Relaxed surfaces of YSeAsCd (C2/m)

Miller indices refer to the conventional cell with roughly a = 7.3 Å, b = 12.6 Å, c = 13.8 Å, beta = 100.1°. A slab's termination, or an adsorbate's site, needn't be the most stable one. Unless it was free, the lattice is the bulk crystal's, which may come from another functional.

A (001) slab (6 As, 6 Cd, 6 Se and 6 Y atoms), relaxed in r2SCAN+rVV10:
24
Lattice="7.2918 0 0 3.6459 6.4817 0 0 0 26.854" pbc="T T F"
Cd 3.659 2.066 7.847
Cd 7.305 4.416 7.847
Cd 0.196 0 7.92
As 8.512 2.261 8.52
As 4.867 4.221 8.52
As 4.974 0 8.582
Y 6.123 2.101 10.242
Y 2.477 4.381 10.242
Se 3.762 2.43 11.835
Se 7.408 4.052 11.835
Se 0.063 0 11.859
Y 1.371 2.028 13.427
Y 5.017 4.454 13.427
Se 2.679 0 14.995
Se 6.273 2.43 15.019
Se 2.627 4.052 15.019
Y 3.912 2.101 16.612
Y 7.558 4.381 16.612
As 5.06 0 18.272
As 1.522 2.261 18.334
As 5.168 4.221 18.334
Cd 2.546 0 18.934
Cd 6.375 2.066 19.007
Cd 2.729 4.416 19.007

A (10-2) slab (24 As, 24 Cd, 24 Se and 24 Y atoms), relaxed in r2SCAN+rVV10:
96
Lattice="12.9633 0 0 0 18.1953 0 0 0 26.0402" pbc="T T F"
Se 6.324 2.342 7.498
As 10.731 5.826 7.738
As 2.155 6.071 7.823
Se 2.323 2.019 7.858
Cd 12.833 7.321 7.937
Y 4.142 3.933 8.039
Y 8.553 3.997 8.029
As 6.496 6.217 8.002
Cd 4.219 7.576 8.145
Se 9.605 1.487 8.229
Cd 8.87 7.523 8.285
As 12.943 9.808 9.033
As 4.244 9.862 9.54
As 8.801 9.795 9.654
Y 7.009 1.223 9.899
Cd 6.504 8.494 9.932
Cd 2.015 8.325 9.962
Y 2.105 11.68 9.968
Se 0.043 13.724 9.973
Y 10.896 11.69 10.086
Se 3.974 13.702 10.17
Cd 2.036 5.162 10.332
Cd 10.807 5.187 10.333
Cd 11.07 8.452 10.309
Se 9.057 13.702 10.269
Se 0.019 17.661 10.39
Y 2.137 1.539 10.451
Cd 6.401 5.236 10.459
Y 2.153 15.705 10.554
Se 4.186 17.698 10.594
Y 10.87 1.476 10.65
Y 10.98 15.614 10.701
As 12.904 3.546 10.764
As 4.329 3.551 10.832
Se 8.902 17.505 10.817
As 8.54 3.562 10.889
As 2.09 7.239 12.399
Y 4.315 9.247 12.413
As 10.739 7.085 12.476
As 6.403 7.272 12.475
Cd 4.197 5.694 12.599
Y 8.564 9.185 12.596
Cd 8.543 5.665 12.685
Se 2.282 11.286 12.66
Cd 12.95 5.628 12.75
Se 10.628 11.204 12.79
Se 6.474 11.253 12.797
Y 4.439 13.277 12.977
Y 8.524 13.248 13.063
Se 6.49 15.272 13.243
Cd 0.013 2.702 13.29
Se 2.335 15.321 13.25
Cd 8.767 2.635 13.441
Cd 4.42 2.664 13.355
Se 10.681 15.238 13.38
Y 4.399 17.34 13.444
As 6.56 1.058 13.565
As 10.873 1.091 13.641
As 2.225 1.245 13.564
Y 8.648 17.278 13.627
As 4.424 4.768 15.152
As 8.634 4.779 15.209
Se 4.062 9.02 15.224
As 0.06 4.784 15.277
Y 1.983 10.911 15.34
Y 2.094 6.854 15.39
Se 8.777 8.827 15.447
Y 10.81 10.82 15.486
Cd 6.563 3.093 15.581
Y 10.826 6.791 15.589
Cd 2.156 3.143 15.707
Cd 10.927 3.168 15.708
Se 12.944 8.864 15.65
Cd 1.893 18.073 15.731
Se 3.906 12.823 15.771
Se 8.99 12.823 15.87
Y 2.067 14.835 15.954
Cd 10.948 0.004 16.078
Y 5.954 7.107 16.141
Se 12.92 12.801 16.067
Y 10.859 14.845 16.072
Cd 6.459 18.031 16.109
As 4.163 16.73 16.386
As 8.72 16.663 16.5
As 0.02 16.717 17.007
Cd 4.094 0.806 17.755
Se 3.358 6.843 17.812
Cd 8.744 0.753 17.895
As 6.468 2.113 18.038
Y 4.41 4.333 18.011
Y 8.821 4.396 18.001
Cd 0.131 1.008 18.103
As 10.808 2.259 18.217
Se 10.641 6.31 18.182
As 2.232 2.503 18.303
Se 6.639 5.988 18.542

A (11-2) slab (18 As, 18 Cd, 18 Se and 18 Y atoms), relaxed in r2SCAN+rVV10 with the first 32 atoms held:
72
Lattice="7.4367 0 0 1.4021 17.1655 0 0 0 30.9336" pbc="T T F"
Se 1.132 5.152 11.913
Se 2.358 1.304 12.2
As 5.207 14.742 12.611
Cd 1.44 11.141 12.762
Cd 7.686 13.969 13.211
As 3.918 10.367 13.361
Se 5.365 6.64 13.772
Se 6.592 2.793 14.059
As 1.523 16.061 14.259
Y 6.44 9.187 14.394
Cd 5.194 12.471 14.359
Y 7.743 5.337 14.691
Y 1.489 1.443 14.933
Cd 3.974 15.268 14.898
As 7.656 11.743 15.06
Se 1.424 7.892 15.4
Se 2.725 4.024 15.534
As 3.93 0.173 15.874
Y 2.66 10.473 16
Cd 1.577 13.814 16.036
Y 3.842 6.579 16.243
Y 5.146 2.729 16.539
Cd 7.793 16.61 16.575
As 4.028 13.02 16.675
Se 4.994 9.124 16.875
Se 6.22 5.276 17.161
As 0.23 1.549 17.572
Cd 5.302 15.113 17.723
Cd 2.709 0.775 18.172
As 7.78 14.339 18.322
Se 1.79 10.612 18.733
Se 3.017 6.765 19.02
As 1.278 9.991 7.307
Cd 3.463 11.015 7.923
Se 1.742 2.974 8.835
Cd 7.798 11.575 9.092
Se 4.222 16.152 9.119
As 5.256 12.191 9.247
Cd 1.787 8.79 9.578
As 4.157 7.673 9.656
Y 3.814 1.422 9.912
Y 2.925 5.241 9.864
Y 6.358 14.708 10.132
Se 6.355 0.103 10.424
Se 5.23 3.939 10.371
Cd 5.278 9.874 10.751
As 1.45 13.337 10.876
Y 7.549 2.616 11.173
Y 6.226 6.66 11.198
Y 2.69 15.89 11.492
Cd 3.972 12.563 11.552
As 7.62 9.028 11.709
As 3.965 2.888 19.225
Y 2.861 13.191 19.441
Cd 1.578 16.518 19.382
Y 5.36 5.256 19.735
Y 4.037 9.3 19.76
As 4.101 15.744 20.058
Cd 6.308 2.042 20.182
Se 5.23 11.813 20.51
Se 6.355 7.977 20.563
Y 6.63 14.373 20.802
Y 7.771 10.494 21.022
Y 1.224 6.675 21.07
As 7.428 4.243 21.278
Cd 2.362 3.126 21.355
As 7.732 16.89 21.686
Cd 3.787 0.341 21.841
Se 1.329 12.929 21.814
Se 2.407 8.942 22.099
Cd 0.685 0.901 23.011
As 2.871 1.925 23.626

A (133) slab (24 As, 24 Cd, 24 Se and 24 Y atoms), relaxed in r2SCAN+rVV10:
96
Lattice="12.714 0 0 -4.6518 18.1973 0 0 0 26.6074" pbc="T T F"
Se -0.162 13.186 7.289
Se -0.436 8.79 7.798
As 4.02 16.374 7.977
As 8.203 16.555 8.022
Se 8.8 12.362 8.111
Cd 6.03 18.026 8.239
Y -2.359 14.703 8.306
Y 1.651 14.908 8.355
As -0.258 16.892 8.409
Y -1.488 11.081 8.504
Cd 2.02 0.007 8.566
Cd 2.264 18.163 8.557
As 10.751 2.349 9.176
As 2.235 2.244 9.93
As 6.656 2.163 9.874
Se 2.003 6.284 10.049
Y 8.409 4.333 10.219
Cd 4.44 0.817 10.324
Y 0.257 4.199 10.328
Y -0.101 8.138 10.383
Se 5.919 10.17 10.412
Cd -0.124 0.962 10.464
Se 10.732 5.921 10.479
Se 6.319 6.131 10.519
Cd 8.169 15.729 10.56
Cd 4.033 15.801 10.601
Cd 9.049 1.14 10.733
Y 4.174 7.933 10.781
Y 8.131 11.889 10.787
Se -2.357 10.053 10.938
Cd -0.273 15.743 10.859
Se 2.126 9.96 10.951
As 6.099 14.084 11.038
As -2.404 14.11 11.101
As 1.908 14.114 11.056
Y 4.06 12.018 11.203
As -4.483 17.749 12.64
As -0.244 17.812 12.737
Y 2.317 1.654 12.831
As 4.086 17.782 12.776
Y 6.541 1.581 12.884
Se 8.454 3.77 12.913
Cd 6.127 16.142 13
Cd -2.37 16.18 12.968
Cd 1.936 16.278 12.989
Se 0.111 3.639 13.06
Se 4.458 3.457 13.278
Y 6.276 5.64 13.258
Y 10.687 5.603 13.349
Se -0.208 7.786 13.329
Se 4.138 7.605 13.548
Cd -2.338 13.163 13.619
Cd 1.967 13.261 13.64
Cd 6.184 13.299 13.607
Se 8.51 7.473 13.694
Y -2.292 9.663 13.723
Y 1.933 9.589 13.776
As 8.226 11.659 13.832
As -0.158 11.629 13.87
As 4.081 11.691 13.968
Y 8.251 17.423 15.404
As 2.001 15.331 15.507
As -2.31 15.327 15.552
As 6.213 15.357 15.569
Se 6.607 1.19 15.669
Se 2.124 1.283 15.657
Cd -0.129 13.697 15.748
Y 0.076 3.31 15.827
Y 4.18 17.552 15.82
Cd 7.915 10.103 15.875
Cd 8.279 13.64 16.007
Cd 4.143 13.712 16.047
Se 10.644 5.113 16.089
Se 6.231 5.322 16.128
Cd 4.374 10.281 16.143
Se 11.044 1.073 16.195
Y 4.351 3.105 16.225
Y 3.992 7.045 16.279
Cd -0.19 10.427 16.283
Y 8.555 6.911 16.389
Se 2.246 4.96 16.559
As 2.014 9 16.678
As 10.307 9.08 16.733
As 6.213 8.895 17.431
Cd 2.229 11.237 18.042
Y 5.738 0.162 18.103
Cd -2.666 11.278 18.05
As -0.144 12.549 18.198
Y -2.053 14.533 18.253
Y 1.957 14.738 18.302
Cd 6.281 11.414 18.368
Se 3.512 17.078 18.496
As 4.108 12.886 18.585
As 8.291 13.067 18.631
Se 4.686 2.454 18.809
Se -0.24 16.255 19.318

A (11-1) slab (12 As, 12 Cd, 12 Se and 12 Y atoms), relaxed in r2SCAN+rVV10 with the first 16 atoms held:
48
Lattice="7.4367 0 0 -2.4597 14.0954 0 0 0 27.3901" pbc="T T F"
As 5.207 12.184 11.685
Se 1.424 4.791 11.884
Cd 0.249 11.25 11.974
Y 3.842 3.266 12.212
Cd 5.194 9.444 12.522
Se 6.22 1.723 12.613
As 0.219 8.516 12.922
Y 2.66 6.996 13.355
Se 4.994 5.425 13.698
As 1.523 12.839 13.692
Cd 3.974 11.872 14.011
Cd 1.577 10.11 14.564
Se 3.017 2.462 14.877
As 4.028 9.143 14.883
Y 5.351 0.891 15.22
As -2.105 13.466 15.653
As 5.191 10.823 7.505
Cd 0.141 9.859 8.057
As 0.222 7.208 8.619
Cd 5.255 8.288 8.56
Se 6.694 0.588 8.87
Y -1.103 12.887 9.236
As 1.487 11.559 9.609
Cd 3.968 10.605 9.856
Se 5.362 4.153 9.996
Y 0.208 2.636 10.471
Cd 1.404 8.662 10.48
Se 2.705 1.151 10.643
As 3.903 7.843 10.851
Y 2.68 13.728 10.979
Y -0.991 6.383 11.154
Se 1.789 6.24 15.926
Cd 0.41 12.673 16.037
Y 4.146 4.623 16.287
Cd 5.255 10.723 16.578
Se 6.55 3.021 16.827
Y 1.66 1.612 17.048
As 0.344 9.927 16.952
Y 2.795 8.408 17.494
Cd 3.99 13.095 17.895
As 3.987 0.03 18.002
Y 0.415 5.249 18.025
Se 5.203 6.66 17.981
Se 2.587 3.667 18.576
Cd 1.652 11.517 18.595
Y -1 8.793 19.047
As 4.152 10.586 19.091
Se 1.238 7.366 19.69

A (11-3) slab (18 As, 18 Cd, 18 Se and 18 Y atoms), relaxed in r2SCAN+rVV10 with the first 28 atoms held:
72
Lattice="7.4367 0 0 -2.1727 21.7119 0 0 0 26.7558" pbc="T T F"
Y 5.146 4.602 11.237
Se 6.22 7.224 11.261
Se 1.79 12.778 11.572
Y 2.865 15.4 11.596
As 4.081 18.041 11.66
Cd 6.391 1.413 12.023
Cd -1.998 20.279 12.137
As 0.23 3.689 12.513
Se 3.017 9.098 12.731
Y 4.169 11.719 12.764
Se 5.286 14.369 12.871
Y -0.915 17.019 12.866
As 0.453 19.653 12.94
Cd 2.709 3.073 13.273
Cd 3.9 0.218 13.482
As 3.982 5.35 13.816
Y 5.351 7.984 13.89
Se -0.85 10.634 13.885
Y 0.267 13.284 13.992
Se 1.419 15.905 14.025
As 4.205 21.314 14.243
Cd 6.434 4.724 14.619
Cd 0.217 1.878 14.733
As 0.355 6.962 15.096
Y 1.571 9.603 15.16
Se 2.645 12.225 15.183
Se 5.652 17.779 15.495
Y -0.71 20.401 15.518
As 0.452 12.771 7.112
Se 5.541 8.071 7.641
Y -0.739 10.523 8.105
As 1.612 19.65 8.211
Cd 2.258 17.052 8.408
Cd -1.005 14.265 8.532
As 3.807 14.931 8.707
Se 6.668 4.274 8.821
Se 1.614 9.432 8.899
Cd 3.775 20.689 8.914
Y 0.229 6.841 9.006
Y 2.483 12.387 8.952
Se 2.769 5.687 9.838
Cd 5.363 16.824 9.762
As 0.312 0.39 9.927
Y 3.942 8.351 10.005
Se 4.871 11.149 10.039
Y 1.382 3.112 10.089
Cd 0.583 21.215 10.241
As 0.388 16.148 10.292
Cd 1.598 18.569 10.825
As 3.899 1.882 11.125
As 2.709 1.409 15.631
Cd 2.837 6.434 15.931
Cd 3.853 3.788 16.515
As 4.047 8.855 16.464
Y 5.226 0.179 16.667
Se -0.436 13.854 16.717
As 6.296 2.901 16.829
Y 0.494 16.652 16.751
Se 1.666 19.316 16.918
Cd 6.509 8.179 16.993
Y 4.206 18.162 17.749
Cd 0.661 4.314 17.842
Y 1.952 12.616 17.804
Se 2.821 15.571 17.857
Se 5.204 20.729 17.935
As 0.628 10.072 18.049
Cd 5.44 10.738 18.224
Cd 2.178 7.951 18.348
As 2.824 5.353 18.545
Y 5.175 14.48 18.65
Se -1.105 16.932 19.115
As 3.984 12.232 19.644

A (130) slab (18 As, 18 Cd, 18 Se and 18 Y atoms), relaxed in r2SCAN+rVV10:
72
Lattice="12.714 0 0 1.9569 13.4501 0 0 0 27.4962" pbc="T T F"
Se 4.441 10.993 7.843
Y 2.54 9.189 8.769
Y 6.355 9.341 8.949
As 4.478 7.283 9.125
Se 8.789 0.501 9.19
Se 0.283 0.552 9.285
Cd 4.452 4.637 9.467
Cd 8.652 5.081 9.54
Cd 12.973 5.066 9.526
As 12.997 7.739 9.453
As 8.602 7.778 9.452
As 10.822 3.779 10.259
Y 4.153 12.363 10.334
Y 12.726 12.58 10.27
As 2.285 3.729 10.397
As 6.62 3.741 10.38
Cd 10.801 6.864 10.646
Cd 2.442 6.659 10.809
Cd 6.476 6.667 10.85
Se 2.165 10.643 11.062
Se 6.568 10.895 11.148
Y 8.655 2.017 11.392
Se 10.891 10.675 11.392
Y 12.938 2.107 11.587
Y 8.661 9.02 12.208
Y 12.952 8.962 12.295
Se 2.372 0.422 12.697
Se 10.774 0.481 12.656
Cd 10.825 4.595 12.818
Se 6.775 0.385 12.888
Cd 6.669 4.572 12.946
Cd 2.369 4.552 12.956
As 10.806 7.335 13.281
As 2.432 7.391 13.359
As 6.551 7.431 13.383
Y 6.502 12.235 13.677
Y 10.797 12.101 13.819
As 8.792 3.455 14.113
As 12.91 3.495 14.137
As 4.536 3.551 14.215
Cd 8.673 6.314 14.55
Cd 12.973 6.334 14.54
Se 8.567 10.501 14.609
Cd 4.517 6.291 14.679
Se 4.568 10.405 14.84
Se 12.97 10.464 14.799
Y 2.391 1.924 15.201
Y 6.681 1.866 15.288
Y 2.404 8.779 15.91
Se 4.451 0.211 16.104
Y 6.688 8.869 16.104
Se 10.731 13.441 16.348
Se 0.463 0.243 16.434
Cd 8.866 4.219 16.647
Cd 12.901 4.226 16.687
Cd 4.542 4.022 16.85
As 8.722 7.145 17.117
As 13.057 7.157 17.099
As 4.52 7.107 17.237
Y 4.573 11.756 17.226
Y 13.146 11.973 17.162
As 2.345 3.147 18.043
As 6.741 3.108 18.044
Cd 2.369 5.82 17.97
Cd 6.691 5.805 17.956
Cd 10.89 6.249 18.03
Se 2.346 10.333 18.211
Se 6.554 10.385 18.307
As 10.864 3.603 18.371
Y 8.987 1.545 18.547
Y 12.803 1.697 18.727
Se 12.858 13.343 19.654

A (011) slab (18 As, 18 Cd, 18 Se and 18 Y atoms), relaxed in r2SCAN+rVV10:
72
Lattice="7.2918 0 0 2.2747 18.6442 0 0 0 29.0496" pbc="T T F"
As 3.619 13.795 8.028
As 3.588 1.354 8.08
Se 4.569 5.416 8.136
Cd 6.478 17.633 8.567
Cd 2.421 15.882 8.75
Se 2.515 10.212 9.001
Y 2.473 3.84 9.134
Se 0.949 6.19 9.073
Y 3.215 7.592 9.109
As 7.126 15.316 9.147
Y 8.665 12.732 9.228
Cd 1.591 0.46 9.503
As 7.248 2.595 9.982
Cd 4.714 1.711 10.503
Y 6.072 5.292 10.508
Se 6.142 11.858 10.535
Y 4.783 14.357 10.479
As 3.384 16.979 11.067
Se 4.968 7.962 11.19
Y 3.76 10.564 11.499
Cd 8.002 16.123 11.556
As 3.697 3.999 11.665
Se 2.44 13.111 11.805
Cd 7.262 0.631 12.026
Cd 1.173 3.362 12.256
As 7.059 18.518 12.556
Se 1.343 9.574 12.852
Y 7.344 12.1 13.065
As 7.405 5.608 13.175
Se 6.168 14.734 13.277
Cd 3.686 2.061 13.616
Y 4.704 17.28 13.649
Y 6.268 8.216 13.769
Cd 4.937 4.909 13.867
Se 4.984 10.761 14.088
As 1.244 1.284 14.251
As 3.773 7.111 14.798
Se 2.307 16.279 14.962
Cd 7.372 3.487 15.182
Y 6.041 0.18 15.28
Cd 1.331 6.335 15.434
Y 2.587 9.76 15.4
Se 8.416 12.306 15.772
As 4.904 2.788 15.875
Y 7.24 14.94 15.985
Se 5.949 17.466 16.197
As 7.524 8.522 16.494
Cd 3.845 5.033 16.794
Cd 5.047 7.765 17.023
Se 4.852 13.929 17.245
As 1.32 4.397 17.384
Cd 6.582 10.917 17.494
Y 3.531 16.477 17.551
Se 7.341 0.434 17.859
As 3.908 10.061 17.983
Y 6.237 3.104 18.542
Cd 7.595 6.685 18.547
Se 8.442 15.182 18.515
Y 2.509 12.683 18.571
As 5.06 5.8 19.068
Cd 3.426 7.936 19.546
Y 5.919 14.309 19.822
Y 1.802 0.804 19.941
Y 2.544 4.556 19.916
As 7.458 11.724 19.902
Se 4.069 2.206 19.976
Se 4.777 16.828 20.049
Cd 4.871 11.158 20.3
Cd 8.106 9.407 20.482
Se 0.448 2.98 20.914
As 1.429 7.042 20.97
As 3.672 13.245 21.022
